Relaxed crystal structures

MnTi2Te6 (P-3m1), relaxed in r2SCAN+rVV10:
{"group": "P-3m1", "cell": {"a": 3.807, "c": 19.531}, "sites": [["Mn", "1a", 0, 0, 0], ["Ti", "2c", 0, 0, 0.3319], ["Te", "2d", "1/3", "2/3", 0.0794], ["Te", "2d", "1/3", "2/3", 0.4181], ["Te", "2d", "1/3", "2/3", 0.7544]]}

MnTi3S6 (R-3), relaxed in r2SCAN+rVV10:
{"group": "R-3", "cell": {"a": 5.924, "c": 17.716}, "sites": [["Mn", "3a", 0, 0, 0], ["Ti", "3b", 0, 0, 0.5], ["Ti", "6c", 0, 0, 0.1694], ["S", "18f", 0.3324, -0.0022, 0.0854]]}

TiMnRh2 (Fm-3m), relaxed in r2SCAN+rVV10:
{"group": "Fm-3m", "cell": {"a": 6.1}, "sites": [["Mn", "4a", 0, 0, 0], ["Ti", "4b", 0.5, 0.5, 0.5], ["Rh", "8c", 0.25, 0.25, 0.25]]}

TiMnIr2 (Fm-3m), relaxed in r2SCAN+rVV10:
{"group": "Fm-3m", "cell": {"a": 6.122}, "sites": [["Mn", "4a", 0, 0, 0], ["Ti", "4b", 0.5, 0.5, 0.5], ["Ir", "8c", 0.25, 0.25, 0.25]]}

TiMnRuIr (F-43m), relaxed in r2SCAN+rVV10:
{"group": "F-43m", "cell": {"a": 6.088}, "sites": [["Mn", "4a", 0, 0, 0], ["Ti", "4b", 0.5, 0.5, 0.5], ["Ir", "4c", 0.25, 0.25, 0.25], ["Ru", "4d", 0.75, 0.75, 0.75]]}

TiMnIrPt (F-43m), relaxed in r2SCAN+rVV10:
{"group": "F-43m", "cell": {"a": 6.185}, "sites": [["Mn", "4a", 0, 0, 0], ["Ti", "4b", 0.5, 0.5, 0.5], ["Ir", "4c", 0.25, 0.25, 0.25], ["Pt", "4d", 0.75, 0.75, 0.75]]}

TiMnSb2 (P-3m1), relaxed in r2SCAN+rVV10:
{"group": "P-3m1", "cell": {"a": 3.977, "c": 6.279}, "sites": [["Mn", "1a", 0, 0, 0], ["Ti", "1b", 0, 0, 0.5], ["Sb", "2d", "1/3", "2/3", 0.2436]]}

TiMnSnSb (P3m1), relaxed in r2SCAN+rVV10:
{"group": "P3m1", "cell": {"a": 3.948, "c": 6.305}, "sites": [["Mn", "1a", 0, 0, 0], ["Ti", "1a", 0, 0, 0.4975], ["Sb", "1b", "1/3", "2/3", 0.24], ["Sn", "1c", "2/3", "1/3", 0.7608]]}

TiMn2Pt3Sn3 (Imm2), relaxed in r2SCAN+rVV10:
{"group": "Imm2", "cell": {"a": 4.376, "b": 13.074, "c": 6.193}, "sites": [["Ti", "2a", 0, 0, 0], ["Mn", "4d", 0, 0.3349, 0.0003], ["Sn", "2a", 0, 0, 0.5056], ["Sn", "4d", 0, 0.3284, 0.4987], ["Pt", "2b", 0, 0.5, 0.264], ["Pt", "4d", 0, 0.1621, 0.2426]]}

TiMn2Pt3Sb3 (Imm2), relaxed in r2SCAN+rVV10:
{"group": "Imm2", "cell": {"a": 4.386, "b": 13.2, "c": 6.177}, "sites": [["Ti", "2a", 0, 0, 0], ["Mn", "4d", 0, 0.3349, -0.0015], ["Sb", "2a", 0, 0, 0.5045], ["Sb", "4d", 0, 0.328, 0.4952], ["Pt", "2b", 0, 0.5, 0.2652], ["Pt", "4d", 0, 0.1609, 0.2402]]}

TiMn2Pd3Sb3 (Imm2), relaxed in r2SCAN+rVV10:
{"group": "Imm2", "cell": {"a": 4.378, "b": 13.178, "c": 6.152}, "sites": [["Ti", "2a", 0, 0, 0], ["Mn", "4d", 0, 0.3342, -0.0007], ["Sb", "2a", 0, 0, 0.5034], ["Sb", "4d", 0, 0.3299, 0.4964], ["Pd", "2b", 0, 0.5, 0.2618], ["Pd", "4d", 0, 0.1621, 0.2428]]}

TiMn2Rh4Sb3 (Imm2), relaxed in r2SCAN+rVV10:
{"group": "Imm2", "cell": {"a": 4.345, "b": 13.053, "c": 6.154}, "sites": [["Ti", "2a", 0, 0, 0], ["Mn", "4d", 0, 0.3293, 0.0142], ["Sb", "2a", 0, 0, 0.5285], ["Sb", "4d", 0, 0.3226, 0.4978], ["Rh", "2b", 0, 0.5, 0.28], ["Rh", "2b", 0, 0.5, 0.7659], ["Rh", "4d", 0, 0.1532, 0.2458]]}

TiMnRh4Al2 (P4/mmm), relaxed in r2SCAN+rVV10:
{"group": "P4/mmm", "cell": {"a": 4.236, "c": 6.093}, "sites": [["Mn", "1a", 0, 0, 0], ["Ti", "1d", 0.5, 0.5, 0.5], ["Al", "1b", 0, 0, 0.5], ["Al", "1c", 0.5, 0.5, 0], ["Rh", "4i", 0, 0.5, 0.2526]]}

TiMnIr4Al2 (P4/mmm), relaxed in r2SCAN+rVV10:
{"group": "P4/mmm", "cell": {"a": 4.242, "c": 6.166}, "sites": [["Mn", "1a", 0, 0, 0], ["Ti", "1d", 0.5, 0.5, 0.5], ["Al", "1b", 0, 0, 0.5], ["Al", "1c", 0.5, 0.5, 0], ["Ir", "4i", 0, 0.5, 0.2521]]}

TiMnRu4Sb2 (P4/mmm), relaxed in r2SCAN+rVV10:
{"group": "P4/mmm", "cell": {"a": 4.397, "c": 6.221}, "sites": [["Mn", "1a", 0, 0, 0], ["Ti", "1d", 0.5, 0.5, 0.5], ["Sb", "1b", 0, 0, 0.5], ["Sb", "1c", 0.5, 0.5, 0], ["Ru", "4i", 0, 0.5, 0.2536]]}

TiMnCu2Sn2 (P3m1), relaxed in r2SCAN:
{"group": "P3m1", "cell": {"a": 4.297, "c": 6.487}, "sites": [["Mn", "1a", 0, 0, 0], ["Ti", "1a", 0, 0, 0.493], ["Sn", "1b", "1/3", "2/3", 0.2572], ["Sn", "1c", "2/3", "1/3", 0.7597], ["Cu", "1c", "2/3", "1/3", 0.1657], ["Cu", "1b", "1/3", "2/3", 0.6589]]}

Mn2Rh3TiTe3 (Imm2), relaxed in r2SCAN+rVV10:
{"group": "Imm2", "cell": {"a": 4.338, "b": 13.007, "c": 6.132}, "sites": [["Ti", "2a", 0, 0, 0], ["Mn", "4d", 0, 0.3352, -0.0062], ["Te", "2a", 0, 0, 0.5037], ["Te", "4d", 0, 0.328, 0.4915], ["Rh", "2b", 0, 0.5, 0.2658], ["Rh", "4d", 0, 0.1579, 0.2329]]}
